Relaxed structures: amorphous B53N26Si21 at 2.115 g/cm³

A learned potential made each cell by melting and quenching, and DFT then relaxed it at 0 K.

A cell of the glass, at a fixed density (B52N26Si21), relaxed in r2SCAN+rVV10:
99
Lattice="10.5979 0 0 0 10.5979 0 0 0 10.5979" pbc="T T T"
B 7.877 8.977 0.113
B 10.507 9.132 0.194
B 1.667 8.751 0.344
B 6.43 8.193 0.356
Si 3.827 6.587 0.565
B 9.225 8.044 0.643
Si 5.45 4.961 0.723
B 0.56 5.697 0.952
B 6.792 6.508 1.043
B 9.596 0.295 1.073
N 10.443 4.432 1.29
B 8.534 6.457 1.287
Si 2.62 2.104 1.415
B 2.153 7.443 1.454
Si 5.771 1.155 1.599
Si 0.375 2.816 1.653
B 9.126 4.886 1.674
B 2.695 9.16 1.679
B 8.797 9.31 1.667
N 1.098 6.549 1.993
Si 4.624 3.214 2.079
B 9.597 1.608 2.229
B 3.823 7.868 2.253
Si 6.018 8.188 2.386
B 8.853 7.762 2.469
N 8.301 4.145 2.622
B 7.425 6.679 2.681
B 9.222 10.547 2.787
Si 2.352 0.152 2.897
B 8.45 2.713 2.899
Si 7.34 0.453 3.326
B 0.621 7.107 3.253
B 7.563 5.131 3.447
N 9.97 7.753 3.461
Si 4.527 0.496 3.621
N 7.585 2.086 3.919
B 6.064 9.616 4.009
Si 4.086 7.432 4.241
Si 9.661 9.259 4.318
Si 4.488 2.788 4.355
B 1.533 7.204 4.635
B 1.42 0.421 4.735
N 7.134 4.685 4.77
Si 6.663 3.015 5.029
N 2.837 6.721 5.163
B 5.529 8.368 5.312
B 5.255 10.094 5.379
N 0.313 10.163 5.458
N 1.794 1.546 5.567
B 3.148 2.091 5.646
N 8.539 8.832 5.584
B 7.483 5.566 5.849
N 1.034 7.815 5.866
Si 7.325 7.567 5.969
B 10.171 0.694 6.255
B 0.661 1.949 6.408
B 2.264 7.272 6.433
B 0.889 9.094 6.456
N 7.036 2.607 6.652
N 5.173 10.525 6.742
N 8.928 0.385 6.802
B 8.659 9.555 6.823
B 4.966 9.099 6.906
N 3.846 2.026 6.958
N 7.902 5.014 7.12
N 0.62 3.152 7.197
B 7.879 3.608 7.282
B 1.829 3.886 7.41
B 4.825 1.151 7.515
B 3.398 3.275 7.478
Si 7.955 1.512 7.661
N 1.485 9.224 7.793
B 10.048 3.634 7.933
B 7.874 7.666 7.928
B 2.543 8.089 7.863
N 8.855 2.888 8.098
N 8.616 8.884 8.096
N 1.842 5.079 8.204
B 4.169 8.36 8.187
B 8.634 5.598 8.301
N 4.082 4.173 8.412
N 9.963 4.988 8.486
B 3.23 5.379 8.592
N 7.037 0.96 9.013
B 5.584 1.508 9.012
B 0.648 5.463 8.966
N 7.975 6.686 8.989
B 3.398 7.006 9.122
Si 1.342 10.08 9.313
Si 5.269 3.489 9.44
B 9.031 9.369 9.407
Si 4.736 8.506 10.018
B 10.084 10.58 9.954
N 0.896 6.123 10.208
B 2.012 7.104 10.214
Si 7.992 0.326 10.307
B 7.87 7.191 10.38
B 3.073 9.732 10.465
Si 4.098 0.862 10.55

A cell of the glass, at a fixed density (B54N26Si21), relaxed in r2SCAN+rVV10:
101
Lattice="10.6481 0 0 0 10.6481 0 0 0 10.6481" pbc="T T T"
B 10.191 2.295 0.129
B 5.141 9.115 0.194
B 0.974 0.387 0.267
B 3.5 9.654 0.442
B 8.586 4.044 0.62
N 1.519 7.474 0.944
N 0.673 5.197 0.987
B 3.173 0.609 1.093
B 4.834 4.933 1.247
B 2.178 8.791 1.229
N 0.265 2.713 1.322
B 5.234 3.244 1.329
B 6.147 1.754 1.439
N 0.664 0.338 1.731
B 0.989 6.424 1.731
B 0.464 4.017 1.812
Si 6.336 8.541 1.836
N 8.289 3.678 1.962
B 3.148 9.803 2.175
Si 4.041 1.904 2.26
Si 6.079 6.249 2.263
B 1.179 9.809 2.341
N 7.229 1.39 2.393
B 0.293 1.662 2.443
B 8.382 2.218 2.515
B 4.198 3.976 2.551
Si 7.781 4.827 3.132
N 0.779 6.625 3.143
N 9.577 1.704 3.197
N 0.513 4.231 3.284
Si 7.163 10.426 3.332
N 1.458 2.018 3.517
B 5.167 9.18 3.462
N 3.86 9.831 3.46
N 0.822 9.158 3.598
B 1.587 3.435 3.824
B 0.153 5.513 3.828
B 1.281 7.77 3.881
Si 4.812 0.594 4.045
Si 5.432 7.299 4.294
B 9.517 1.332 4.548
Si 3.401 4.195 4.517
B 1.397 1.349 4.742
N 8.027 4.097 4.66
B 0.265 9.695 4.787
N 0.122 0.531 5.082
N 2.03 7.494 5.104
Si 9.15 5.388 5.305
B 7.572 2.88 5.353
Si 3.481 6.476 5.417
N 8.46 1.717 5.46
B 4.912 1.422 5.927
Si 7.071 6.62 5.867
N 0.117 8.854 5.97
N 2.008 1.319 6.074
B 4.283 3.137 6.08
B 1.155 7.859 6.182
B 6.082 2.779 6.289
B 0.842 0.639 6.525
B 3.318 1.74 6.712
Si 8.107 0.804 6.938
B 10.055 9.658 7.003
N 8.622 9.782 7.024
Si 7.372 8.545 7.058
B 6.208 1.237 7.182
B 5.724 5.727 7.321
B 4.659 0.44 7.398
B 5.247 4.01 7.369
B 9.563 5.501 7.353
B 4.225 7.14 7.414
N 1.27 7.157 7.455
Si 5.066 9.062 7.559
N 0.243 0.024 7.671
B 3.556 3.322 7.784
B 2.584 6.746 7.935
N 9.11 1.643 8.123
B 6.409 2.789 8.1
B 0.115 6.573 8.076
N 8.99 4.723 8.413
B 10.253 0.946 8.673
Si 8.349 3.063 8.738
B 5.52 1.364 8.772
Si 3.501 1.455 8.779
B 5.364 6.587 8.78
B 4.917 3.092 8.959
Si 2.595 4.772 8.994
Si 7.319 7.349 9.074
B 3.656 6.528 9.151
B 5.42 8.307 9.424
N 0.154 6.53 9.595
Si 8.88 5.726 9.904
N 0.048 1.143 10.041
B 2.615 0.294 10.176
B 0.959 5.375 10.213
B 4.186 5.426 10.219
B 1.109 7.778 10.271
B 1.892 9.42 10.272
N 9 3.01 10.37
Si 5.994 0.527 10.507
B 4.861 3.906 10.472
Si 7.252 9.285 10.511

A cell of the glass, at a fixed density (B52N26Si21), relaxed in r2SCAN+rVV10:
99
Lattice="10.5979 0 0 0 10.5979 0 0 0 10.5979" pbc="T T T"
Si 8.133 7.955 0.022
N 2.393 7.363 0.125
Si 3.265 0.063 0.189
Si 5.647 7.186 0.247
B 5.766 2.407 0.415
B 0.666 4.932 0.515
B 7.305 1.439 0.56
Si 5.474 0.442 0.748
Si 9.313 5.765 0.957
B 5.455 5.482 1.476
B 1.77 7.419 1.468
Si 0.649 10.446 1.549
B 6.791 2.793 1.684
B 1.19 3.975 1.765
B 2.504 0.669 1.918
B 5.084 2.114 2.012
B 3.423 2.158 2.144
B 6.976 10.458 2.066
B 7.93 1.363 2.215
B 9.709 1.487 2.177
Si 7.443 4.641 2.205
B 0.257 2.717 2.315
Si 7.764 8.585 2.27
B 1.903 2.475 2.412
B 0.879 8.561 2.376
Si 2.155 5.604 2.473
B 4.194 5.791 2.588
Si 6.202 6.865 2.682
Si 9.838 7.44 2.756
B 5.505 0.526 2.917
B 6.339 2.219 3.279
B 3.144 10.489 3.336
B 9.383 0.58 3.399
B 7.033 0.748 3.644
B 9.863 2.454 3.645
N 4.719 6.68 3.599
N 4.511 10.303 3.669
B 0.948 2.844 3.82
B 1.097 9.166 3.97
Si 8.579 3.916 4.266
N 2.18 10.062 4.343
B 6.443 3.521 4.354
Si 9.855 5.88 4.696
B 8.775 10.242 4.676
Si 1.915 5.317 4.769
N 7.52 0.275 4.96
B 4.881 9.83 5.03
B 1.39 3.411 5.319
Si 4.496 6.922 5.27
B 6.043 4.604 5.441
B 0.152 9.309 5.385
N 5.13 8.512 5.613
N 9.32 9.249 5.567
B 2.016 0.041 5.672
N 2.913 6.419 5.782
B 7.275 3.548 5.864
N 5.619 5.802 6.042
N 5.124 0.249 6.064
N 2.752 1.167 6.232
B 0.397 4.966 6.158
N 0.939 9.982 6.415
Si 6.759 0.161 6.538
B 2.137 2.481 6.557
B 4.095 0.941 6.765
B 8.391 3.17 6.855
B 9.96 3.795 6.934
B 6.001 8.44 6.858
B 8.749 9.158 6.909
N 7.259 9.133 7.012
B 2.483 6.165 7.163
N 1.259 5.438 7.275
B 6.111 6.215 7.34
B 7.05 4.049 7.645
B 0.417 10.086 7.744
N 5.486 7.461 7.844
N 6.862 1.033 8.012
N 2.289 2.915 7.953
N 7.178 5.517 8.007
N 9.709 9.42 7.976
N 4.369 1.514 8.064
B 5.735 1.94 8.213
B 9.114 2.815 8.352
N 10.267 3.645 8.36
N 3.116 6.511 8.44
N 6.05 3.335 8.465
Si 1.272 4.218 8.493
B 3.018 1.805 8.586
B 4.221 7.456 8.55
B 1.073 0.172 9.254
Si 8.114 1.262 9.284
N 2.382 0.844 9.464
Si 9.275 9.862 9.605
Si 7.386 5.859 9.699
B 2.327 6.314 9.713
B 5.684 3.654 9.807
N 1.514 5.138 9.933
Si 3.672 8.461 10.229
N 0.217 10.362 10.372
B 5.742 5.165 10.52

A cell of the glass, at a fixed density (B54N26Si21), relaxed in r2SCAN+rVV10:
101
Lattice="10.6481 0 0 0 10.6481 0 0 0 10.6481" pbc="T T T"
B 8.237 0.063 0.162
Si 5.858 5.074 0.284
N 7.005 6.481 0.335
B 0.42 1.527 0.461
B 6.892 3.269 0.494
Si 4.176 1.856 0.633
B 6.681 7.949 0.647
B 6.96 1.227 0.683
B 0.441 5.933 0.688
Si 8.532 5.846 0.889
B 0.676 3.119 0.985
B 9.637 2.533 1.156
B 8.39 3.903 1.177
B 5.896 2.32 1.591
Si 8.078 9.027 1.572
B 5.543 8.902 1.684
B 0.946 0.618 1.807
B 7.864 0.289 1.884
B 1.468 4.263 1.992
Si 2.898 0.723 2.125
N 0.588 5.485 2.054
B 6.885 3.747 2.181
B 6.326 0.895 2.441
B 9.345 1.17 2.373
N 9.011 6.474 2.438
Si 5.422 5.209 2.649
B 5.148 10.303 2.644
N 10.517 0.343 2.727
B 9.184 7.854 2.727
N 2.631 4.012 2.82
Si 5.068 7.515 2.948
B 10.121 5.698 3.015
B 2.609 2.62 3.061
Si 8.877 3.099 3.087
B 7.822 1.092 3.343
B 6.673 2.439 3.302
B 3.654 4.753 3.617
B 4.009 0.156 3.823
N 10.023 8.269 3.812
Si 10.516 9.905 4.124
B 3.046 1.571 4.279
B 0.066 7.153 4.444
N 1.486 9.626 4.609
N 1.497 7.12 4.668
B 2.193 8.365 4.655
Si 4.157 8.831 4.672
B 10.16 5.531 4.794
B 2.544 10.618 4.843
B 8.27 0.805 4.899
N 3.318 5.252 4.95
B 1.925 5.762 4.986
Si 6.569 2.92 5.296
N 9.402 10.622 5.281
N 0.777 4.941 5.351
B 4.242 1.769 5.537
B 8.726 5.117 5.566
N 7.51 4.428 5.75
N 4.931 3.05 5.912
B 2.637 1.202 5.952
N 7.668 1.663 5.967
Si 4.258 10.529 6.335
Si 3.88 4.403 6.376
B 9.46 0.008 6.718
B 0.952 4.705 6.745
B 7.49 5.4 6.803
B 8.465 1.397 7.132
N 1.744 1.512 7.091
B 9.261 6.112 7.106
N 2.263 4.054 7.172
B 6.03 6.077 7.532
N 10.363 9.811 7.479
N 4.781 5.311 7.565
N 10.517 5.359 7.628
N 9.053 7.512 7.699
B 2.232 2.704 7.759
B 10.276 8.457 7.906
Si 1.03 0.237 8.104
N 6.074 7.378 8.172
B 3.785 10.007 8.193
N 2.286 9.745 8.42
Si 7.646 7.991 8.585
Si 9.138 2.439 8.735
N 0.684 7.823 8.663
B 1.991 8.429 8.854
Si 4.69 8.377 8.984
Si 0.222 6.228 9.106
Si 4.268 5.004 9.246
B 0.144 1.441 9.396
N 3.093 7.601 9.375
Si 4.823 0.289 9.638
Si 3.15 3.01 9.605
B 2.885 6.274 9.783
B 0.999 2.776 9.992
B 6.649 0.017 10.054
B 7.534 9.19 10.135
N 1.557 5.659 10.26
B 9.393 1.242 10.47
B 8.403 2.781 10.501
B 5.736 9.163 10.538
B 1.641 4.13 10.602
N 9.927 6.267 10.56
